Relaxed surfaces of YLa7O12 (P3m1)

Miller indices refer to the conventional cell with roughly a = 7.8 Å, c = 6.1 Å. A slab's termination, or an adsorbate's site, needn't be the most stable one. Unless it was free, the lattice is the bulk crystal's, which may come from another functional.

A (0001) slab (14 La, 24 O and 2 Y atoms), relaxed in r2SCAN with the first 16 atoms held:
40
Lattice="7.8121 0 0 -3.9061 6.7655 0 0 0 26.0825" pbc="T T F"
La 0 2.232 11.557
Y 3.906 2.255 11.636
La -1.973 5.649 11.557
La 1.973 5.649 11.557
O 2.024 1.169 12.178
O 5.788 1.169 12.178
O 3.906 4.428 12.178
O 0 4.51 12.176
O 3.906 2.255 13.904
O 0 2.253 13.986
O -1.955 5.639 13.986
O 1.955 5.639 13.986
La 0 4.51 14.634
La 1.991 1.15 14.669
La 5.821 1.15 14.669
La 3.906 4.466 14.669
O 3.906 2.255 7.815
O 0 2.275 8.018
O -1.936 5.628 8.018
O 1.936 5.628 8.018
La 2.003 1.157 8.593
La 5.809 1.157 8.593
La 0 4.51 8.571
La 3.906 4.452 8.593
O 3.906 0.142 10.081
O 2.076 3.312 10.081
O 5.736 3.312 10.081
O 0 0 10.197
O 3.906 0.126 16.133
O 2.062 3.32 16.133
O 5.75 3.32 16.133
O 0 0 16.285
Y 3.906 2.255 17.601
La 0 2.222 17.687
La -1.982 5.655 17.687
La 1.982 5.655 17.687
O 0 4.51 18.171
O 2.042 1.179 18.272
O 5.771 1.179 18.272
O 3.906 4.408 18.272

A (11-20) slab (21 La, 36 O and 3 Y atoms), relaxed in r2SCAN:
60
Lattice="6.0842 0 0 0 13.531 0 0 0 27.3977" pbc="T T F"
O 3.875 7.877 7.71
La 1.631 7.603 7.83
O 2.207 5.564 7.929
La 4.637 5.498 8.047
O 5.935 3.688 8.448
O 5.975 6.767 9.632
O 1.92 9.02 9.56
La 4.436 9.051 9.668
O 3.814 11.213 9.738
La 4.715 2.261 9.838
Y 1.568 4.328 9.785
O 2.367 2.305 9.858
O 3.828 4.567 9.895
La 1.506 11.448 9.96
O 0.16 13.409 10.194
O 6.061 3.416 11.626
O 3.851 7.997 11.629
La 1.586 1.133 11.693
O 2.031 5.671 11.69
La 4.558 5.673 11.726
La 1.413 7.949 11.718
O 0.123 10.228 11.716
O 4.015 1.115 11.831
O 2.246 12.335 11.842
La 4.675 12.371 11.757
O 2.132 2.342 13.699
La 4.606 2.286 13.699
La 1.481 4.556 13.699
O 3.929 4.58 13.699
O 6.008 6.886 13.699
O 2.086 9.045 13.699
La 4.533 9.036 13.699
O 3.891 11.184 13.699
Y 1.599 11.304 13.699
O 0.097 13.237 13.699
O 4.015 1.115 15.567
O 2.246 12.335 15.555
La 4.675 12.371 15.64
La 1.586 1.133 15.705
O 2.031 5.671 15.708
La 4.558 5.673 15.671
La 1.413 7.949 15.68
O 0.123 10.228 15.682
O 6.061 3.416 15.771
O 3.851 7.997 15.768
O 0.16 13.409 17.204
La 1.506 11.448 17.438
O 2.367 2.305 17.54
O 3.828 4.567 17.502
La 4.715 2.261 17.56
Y 1.568 4.328 17.612
La 4.436 9.051 17.729
O 3.814 11.213 17.659
O 5.975 6.767 17.766
O 1.92 9.02 17.838
O 5.935 3.688 18.949
La 4.637 5.498 19.351
O 2.207 5.564 19.468
La 1.631 7.603 19.568
O 3.875 7.877 19.687

A (02-21) slab (28 La, 48 O and 4 Y atoms), relaxed in r2SCAN with the first 35 atoms held:
80
Lattice="7.8121 0 0 -3.9061 13.9227 0 0 0 26.4461" pbc="T T F"
O 0 4.981 10.847
O -2.024 11.924 10.884
O 2.024 11.924 10.884
La 1.973 3.886 11.542
La 5.839 3.886 11.542
La 0 10.864 11.512
Y 3.906 10.922 11.57
O -2.028 8.993 11.738
O 2.028 8.993 11.738
O 3.906 2.098 11.825
O 0 1.968 11.852
La 0 7.129 12.041
La 3.906 7.182 12.02
La 1.915 0.188 12.078
La 5.897 0.188 12.078
O 1.955 6.015 12.713
O 5.857 6.015 12.713
O 3.906 12.905 12.673
O 0 12.977 12.711
O 3.906 10.34 13.733
O 1.882 3.319 13.841
O 5.93 3.319 13.841
O 0 10.298 13.804
Y 0 2.317 14.527
La 3.906 2.259 14.468
La -1.973 9.204 14.498
La 1.973 9.204 14.498
O 1.878 0.388 14.694
O 5.934 0.388 14.694
O 0 7.286 14.808
O 3.906 7.416 14.781
La 1.915 5.506 15.035
La 5.897 5.506 15.035
La 0 12.446 14.998
La 3.906 12.499 14.977
O 2.021 6.629 8.048
O 5.791 6.629 8.048
O 3.906 13.648 7.988
O 0 13.663 7.977
La 0 5.562 8.585
La -1.948 12.537 8.621
La 1.948 12.537 8.621
Y 3.906 5.701 8.704
O 1.946 3.485 8.983
O 5.866 3.485 8.983
O 0 10.54 8.995
La 0 1.797 9.123
La 3.906 1.837 9.075
O 3.906 10.451 9.088
La -1.981 8.783 9.158
La 1.981 8.783 9.158
O 1.966 0.668 9.807
O 5.846 0.668 9.807
O 0 7.646 9.794
O 3.906 7.622 9.77
O 3.906 5.063 10.796
O 0 4.274 15.638
O -1.961 11.293 15.707
O 1.961 11.293 15.707
O 3.906 4.371 15.762
O 0 1.748 16.656
O 3.906 1.672 16.731
O -1.929 8.647 16.747
O 1.929 8.647 16.747
Y 0 7.592 17.305
La 1.898 0.603 17.399
La 5.914 0.603 17.399
La 3.906 7.596 17.4
O 1.666 5.888 17.533
O 6.146 5.888 17.533
O 0 12.683 17.578
O 3.906 12.88 17.589
La 0 3.903 17.918
La 3.906 3.689 17.984
La -1.902 10.716 17.958
La 1.902 10.716 17.958
O 0 9.508 18.529
O 3.906 9.603 18.522
O 1.954 2.656 18.554
O 5.858 2.656 18.554

A (01-11) slab (21 La, 36 O and 3 Y atoms), relaxed in r2SCAN with the first 26 atoms held:
60
Lattice="7.8121 0 0 -3.9061 9.0989 0 0 0 29.2361" pbc="T T F"
O 0 5.023 12.234
O 3.906 4.966 12.174
O 3.906 2.197 12.344
O 0 2.134 12.397
O 3.906 8.057 12.368
O 0 8.189 12.385
La 1.973 0.873 12.698
La 5.839 0.873 12.698
La 0 3.777 14.225
La 3.906 3.834 14.222
O 1.955 2.505 14.498
O 5.857 2.505 14.498
O -2.028 5.639 14.543
O 2.028 5.639 14.543
O -2.024 8.689 14.688
O 2.024 8.689 14.688
La 0 7.482 14.937
Y 3.906 7.518 15.011
La 1.915 1.27 16.528
La 5.897 1.27 16.528
O 3.906 9.035 16.698
O 0 9.091 16.758
O 0 3.026 16.892
O 3.906 3.158 16.909
O 0 6.202 16.921
O 3.906 6.265 16.868
O 0 7.566 7.931
O 3.906 7.25 8.008
O 0 4.641 8.185
La -1.801 6.123 8.204
La 1.801 6.123 8.204
La 3.906 8.795 9.736
La 0 9.008 9.737
O -1.91 7.592 10.045
O 1.91 7.592 10.045
O 1.986 1.477 10.12
O 5.826 1.477 10.12
O 2.143 4.654 10.071
O 5.669 4.654 10.071
La 0 3.42 10.225
Y 3.906 3.44 10.581
La -1.979 6.292 11.987
La 1.979 6.292 11.987
La -1.989 4.977 17.155
La 1.989 4.977 17.155
La 3.906 7.977 18.702
La 0 7.723 18.912
O 1.691 0.766 19.007
O 6.121 0.766 19.007
O 1.899 3.654 19.1
O 5.913 3.654 19.1
O -2.045 6.535 19.064
O 2.045 6.535 19.064
Y 0 2.431 19.278
La 3.906 2.487 19.39
La -1.781 5.077 20.958
La 1.781 5.077 20.958
O 0 6.586 21.014
O 0 3.625 21.138
O 3.906 4.002 21.122

A (11-20) slab (42 La, 72 O and 6 Y atoms), relaxed in r2SCAN with the first 60 atoms held:
120
Lattice="12.1684 0 0 0 13.531 0 0 0 27.5088" pbc="T T F"
O 6.062 3.426 11.726
O 12.146 3.426 11.726
O 2.125 5.597 11.73
O 8.209 5.597 11.73
La 1.503 1.116 11.782
O 3.933 1.127 11.8
La 7.587 1.116 11.782
O 10.017 1.127 11.8
La 4.616 5.616 11.763
La 10.7 5.616 11.763
La 1.503 7.882 11.821
O 3.933 7.892 11.803
La 7.587 7.882 11.821
O 10.017 7.892 11.803
La 4.616 12.381 11.84
La 10.7 12.381 11.84
O 6.062 10.192 11.877
O 12.146 10.192 11.877
O 2.125 12.362 11.873
O 8.209 12.362 11.873
O 2.122 2.255 13.754
La 4.58 2.255 13.754
O 8.206 2.255 13.754
La 10.664 2.255 13.754
La 1.503 4.533 13.754
O 3.933 4.512 13.754
La 7.587 4.533 13.754
O 10.017 4.512 13.754
O 0.078 6.765 13.754
O 6.162 6.765 13.754
O 2.125 9.103 13.754
La 4.616 9.065 13.754
O 8.209 9.103 13.754
La 10.7 9.065 13.754
Y 1.582 11.276 13.754
O 3.851 11.276 13.754
Y 7.666 11.276 13.754
O 9.935 11.276 13.754
O 6.062 13.444 13.754
O 12.146 13.444 13.754
O 6.062 10.192 15.632
O 12.146 10.192 15.632
O 2.125 12.362 15.636
O 8.209 12.362 15.636
La 1.503 1.116 15.727
O 3.933 1.127 15.709
La 7.587 1.116 15.727
O 10.017 1.127 15.709
La 4.616 5.616 15.746
La 10.7 5.616 15.746
La 1.503 7.882 15.688
O 3.933 7.892 15.706
La 7.587 7.882 15.688
O 10.017 7.892 15.706
La 4.616 12.381 15.669
La 10.7 12.381 15.669
O 6.062 3.426 15.783
O 12.146 3.426 15.783
O 2.125 5.597 15.779
O 8.209 5.597 15.779
O 3.824 1.081 7.921
O 2.088 5.284 7.915
O 2.144 12.409 7.88
La 1.608 0.993 7.971
La 1.338 7.417 7.991
La 4.534 12.318 8.149
La 4.585 5.58 8.171
O 6.015 10.594 8.328
O 3.499 7.773 8.402
O 6.076 3.883 8.496
O 0.562 9.346 8.943
La 4.72 2.247 9.712
O 1.966 2.364 9.721
La 4.973 8.988 9.741
O 9.94 4.451 9.816
La 7.684 11.287 9.838
O 10.085 11.281 9.849
La 1.327 11.385 9.81
O 0.216 0.165 9.855
O 8.298 2.253 9.94
O 3.78 4.449 9.935
Y 1.584 4.539 9.941
O 5.915 6.566 9.91
O 8.194 9.065 9.934
La 10.598 9.1 9.923
O 3.673 11.007 9.903
O 5.86 13.296 9.915
La 10.582 2.321 9.956
Y 7.626 4.348 9.976
O 0.307 6.644 9.97
Y 1.542 4.348 17.533
O 6.391 6.644 17.539
O 2.214 2.253 17.569
La 4.498 2.321 17.553
O 9.864 4.449 17.574
Y 7.668 4.539 17.568
O 11.999 6.566 17.598
O 2.109 9.065 17.575
La 4.514 9.1 17.586
O 9.757 11.007 17.606
O 11.945 13.296 17.593
O 6.3 0.165 17.654
O 3.855 4.451 17.693
La 1.6 11.287 17.671
O 4.001 11.281 17.659
La 7.411 11.385 17.699
La 10.805 2.247 17.796
O 8.05 2.364 17.788
La 11.058 8.988 17.768
O 6.646 9.346 18.566
O 12.16 3.883 19.012
O 9.583 7.773 19.107
O 12.099 10.594 19.181
La 10.669 5.58 19.338
La 10.618 12.318 19.359
La 7.692 0.993 19.538
La 7.422 7.417 19.518
O 9.909 1.081 19.587
O 8.172 5.284 19.594
O 8.229 12.409 19.629
